Relaxed surfaces of Sr6In2O (Fm-3m)

Miller indices refer to the conventional cell with roughly a = 10.7 Å. A slab's termination, or an adsorbate's site, needn't be the most stable one. Unless it was free, the lattice is the bulk crystal's, which may come from another functional.

A (110) slab (6 In, 3 O and 18 Sr atoms, net moment 4.4 μB), relaxed in r2SCAN with the first 13 atoms held:
27
Lattice="7.5325 0 0 0 10.6525 0 0 0 26.6987" pbc="T T F"
Sr 1.956 5.326 11.466
Sr 5.576 5.326 11.466
Sr 1.81 0 11.613
Sr 5.723 0 11.613
O 0 0 13.423
Sr 0 2.56 13.423
In 3.766 2.663 13.423
In 3.766 7.989 13.423
Sr 0 8.093 13.423
Sr 1.81 0 15.232
Sr 5.723 0 15.232
Sr 1.956 5.326 15.379
Sr 5.576 5.326 15.379
Sr 1.858 5.326 7.913
Sr 5.671 5.326 7.914
Sr 7.53 0 7.972
O 3.764 5.326 9.549
Sr 3.766 2.616 9.599
Sr 3.766 8.037 9.599
In 0.001 2.839 9.757
In 0.001 7.813 9.757
In 7.53 2.697 16.862
O 3.766 5.326 16.896
In 7.53 7.956 16.862
Sr 3.768 3.16 17.742
Sr 3.768 7.492 17.742
Sr 0.003 5.326 19.004

A (110) slab (6 In, 3 O and 18 Sr atoms, net moment 6.2 μB), relaxed in r2SCAN with the first 9 atoms held:
27
Lattice="7.5325 0 0 0 10.6525 0 0 0 24.8888" pbc="T T F"
Sr 1.956 5.326 11.466
Sr 5.576 5.326 11.466
Sr 1.81 0 11.613
Sr 5.723 0 11.613
O 0 0 13.423
Sr 0 2.56 13.423
In 3.766 2.663 13.423
In 3.766 7.989 13.423
Sr 0 8.093 13.423
Sr 1.766 0 7.748
Sr 5.767 0 7.748
Sr 1.892 5.326 7.877
Sr 5.641 5.326 7.877
In 0 2.652 9.56
O 3.766 5.326 9.612
In 0 8 9.56
Sr 3.766 2.738 9.798
Sr 3.766 7.915 9.798
Sr 1.832 0 15.352
Sr 5.701 0 15.352
Sr 1.945 5.326 15.429
Sr 5.587 5.326 15.429
In 0 2.688 16.822
In 0 7.964 16.822
O 3.766 5.326 16.963
Sr 3.766 3.073 17.61
Sr 3.766 7.58 17.61

A (331) slab (10 In, 5 O and 30 Sr atoms, net moment 3.1 μB), relaxed in r2SCAN with the first 14 atoms held:
45
Lattice="7.5325 0 0 3.7662 16.4166 0 0 0 27.6193" pbc="T T F"
Sr 5.723 10.784 12.588
Sr 9.342 10.784 12.588
Sr 7.532 2.491 12.683
In 3.766 2.592 12.659
O 0 0 13.27
In 7.532 13.825 13.881
Sr 3.766 13.925 13.857
Sr 1.956 5.633 13.952
Sr 5.576 5.633 13.952
Sr 1.81 0.415 15.032
Sr 5.723 0.415 15.032
Sr 3.766 8.539 15.127
In 7.532 8.64 15.103
O 3.766 6.048 15.714
Sr 3.762 6.317 7.374
Sr 3.762 14.962 8.033
In 7.534 7.034 8.127
Sr 3.771 1.953 8.514
O 3.764 4.329 8.589
Sr 5.652 9.814 9.071
Sr 9.414 9.819 9.071
In 7.529 1.72 9.312
Sr 1.935 4.698 10.069
Sr 5.587 4.709 10.074
Sr 7.529 12.907 10.183
In 3.766 12.709 10.406
O 7.532 10.369 10.768
In 3.768 7.785 11.494
Sr 7.535 7.884 11.519
Sr 5.606 16.039 11.461
Sr 9.459 16.038 11.463
Sr 3.768 3.549 16.078
In 7.528 3.546 16.32
Sr 5.729 11.707 16.398
Sr 9.332 11.716 16.398
Sr 1.916 6.504 17.525
Sr 5.601 6.504 17.535
In 3.765 15.069 17.532
O 7.529 12.073 17.872
Sr 7.524 14.443 17.967
In 3.752 9.49 18.45
Sr 1.764 1.579 18.738
Sr 5.76 1.563 18.739
Sr 7.535 10.201 19.232
Sr 3.763 12.674 19.849

A (100) slab (4 In, 2 O and 12 Sr atoms, net moment 2.7 μB), relaxed in r2SCAN with the first 9 atoms held:
18
Lattice="7.5325 0 0 0 7.5325 0 0 0 23.493" pbc="T T F"
Sr 1.956 1.956 10.467
Sr 5.576 1.956 10.467
O 3.766 3.766 10.467
Sr 1.956 5.576 10.467
Sr 5.576 5.576 10.467
Sr 3.766 3.766 13.026
In 3.766 0 13.13
In 0 3.766 13.13
Sr 0 0 13.233
Sr 0 0 7.431
Sr 3.766 3.766 7.712
In 3.766 0 8.2
In 0 3.766 8.2
O 0 0 15.634
Sr 1.781 1.781 15.763
Sr 5.751 1.781 15.763
Sr 1.781 5.751 15.763
Sr 5.751 5.751 15.763

A (311) slab (8 In, 4 O and 24 Sr atoms, net moment 4.2 μB), relaxed in r2SCAN with the first 18 atoms held:
36
Lattice="7.5325 0 0 -3.7662 12.4912 0 0 0 26.8289" pbc="T T F"
Sr 0 10.264 10.912
Sr 1.956 4.041 11.037
Sr 5.576 4.041 11.037
In 3.766 10.22 11.006
O 3.766 5.678 11.809
In 3.766 1.136 12.611
Sr -1.956 7.315 12.58
Sr 1.956 7.315 12.58
Sr 0 1.091 12.705
Sr 3.766 4.586 14.124
In 0 4.542 14.217
Sr -1.956 10.854 14.249
Sr 1.956 10.854 14.249
O 0 0 15.02
Sr 1.81 1.637 15.792
Sr 5.723 1.637 15.792
In 3.766 7.949 15.823
Sr 0 7.905 15.917
Sr 0 4.314 7.588
Sr -1.768 9.533 7.944
Sr 1.768 9.533 7.944
In 3.766 3.295 8.244
O 0 11.144 8.679
Sr 2.003 0.465 9.176
Sr 5.53 0.465 9.176
Sr 3.766 6.609 9.316
In 0 6.967 9.649
In 0 11.202 17.18
Sr 3.766 11.56 17.513
Sr 1.763 5.212 17.653
Sr 5.769 5.212 17.653
O 0 7.025 18.15
In 0 2.382 18.585
Sr -1.768 8.636 18.885
Sr 1.768 8.636 18.885
Sr 3.766 1.364 19.241

A (210) slab (10 In, 5 O and 30 Sr atoms, net moment 5.9 μB), relaxed in r2SCAN with the first 18 atoms held:
45
Lattice="10.6525 0 0 -5.3263 11.9099 0 0 0 26.2579" pbc="T T F"
Sr 5.326 3.619 11.227
Sr -2.56 9.528 11.319
O 0 9.528 11.319
Sr 2.56 9.528 11.319
Sr 0 3.527 11.412
In -2.663 5.955 12.51
In 2.663 5.955 12.51
Sr 0 11.817 12.464
Sr 0 0.093 12.557
Sr 0 8.383 13.609
O 0 2.382 13.701
Sr 2.56 2.382 13.701
Sr 8.093 2.382 13.701
Sr 5.326 8.291 13.794
Sr 0 4.671 14.846
Sr 5.326 4.857 14.939
In -2.663 10.719 14.892
In 2.663 10.719 14.892
Sr 0 2.038 8.004
Sr 5.326 2.204 8.043
In -2.647 8.137 8.348
In 2.647 8.137 8.348
Sr 5.326 10.294 8.494
Sr 2.872 4.789 8.676
Sr 7.781 4.789 8.676
Sr 0 10.396 8.894
O 5.326 4.438 8.996
In 2.66 1.161 10.088
In 7.993 1.161 10.088
Sr 5.326 6.887 10.111
Sr 0 7.078 10.243
O 5.326 7.292 15.976
Sr 5.326 1.161 16.08
Sr 0 1.252 16.111
Sr -2.853 7.01 16.218
Sr 2.853 7.01 16.218
In 2.699 3.562 16.943
In 7.954 3.562 16.943
Sr 5.326 9.512 17.173
Sr 0 9.722 17.298
O 0 11.906 18.18
Sr 0 4.515 18.714
Sr 3.14 0.625 18.815
Sr 7.513 0.625 18.815
Sr 5.326 4.412 18.877

A (211) slab (10 In, 5 O and 30 Sr atoms, net moment 5 μB), relaxed in r2SCAN with the first 13 atoms held:
45
Lattice="7.5325 0 0 0 18.4507 0 0 0 26.3568" pbc="T T F"
Sr 1.81 7.628 12.049
Sr 5.723 7.628 12.049
Sr 1.956 16.973 12.133
Sr 5.576 16.973 12.133
Sr 0 4.672 13.094
O 3.766 0 13.178
In 3.766 4.613 13.178
In 3.766 13.838 13.178
Sr 0 13.778 13.263
Sr 1.956 1.478 14.223
Sr 5.576 1.478 14.223
Sr 1.81 10.823 14.308
Sr 5.723 10.823 14.308
Sr 3.774 1.21 7.199
Sr 3.75 10.792 7.302
Sr 7.522 8.79 8.673
Sr 0.004 17.928 8.73
O 3.77 12.355 8.98
In 3.761 7.807 9.1
In 3.77 16.946 9.102
Sr 1.977 13.787 9.522
Sr 5.57 13.785 9.5
Sr 1.799 4.791 9.855
Sr 5.726 4.79 9.861
Sr 3.776 10.919 10.896
Sr 3.765 1.527 11.04
O 7.531 6.047 11.062
In 7.531 1.751 11.242
In 0.004 10.951 11.225
In 0.004 7.5 15.132
In 7.531 16.7 15.115
O 7.531 12.403 15.294
Sr 3.765 16.923 15.316
Sr 3.776 7.531 15.461
Sr 1.799 13.66 16.502
Sr 5.726 13.661 16.496
Sr 1.977 4.664 16.835
Sr 5.57 4.665 16.857
In 3.77 1.504 17.254
In 3.761 10.643 17.257
O 3.77 6.096 17.377
Sr 0.004 0.522 17.627
Sr 7.522 9.661 17.684
Sr 3.75 7.659 19.055
Sr 3.774 17.241 19.158
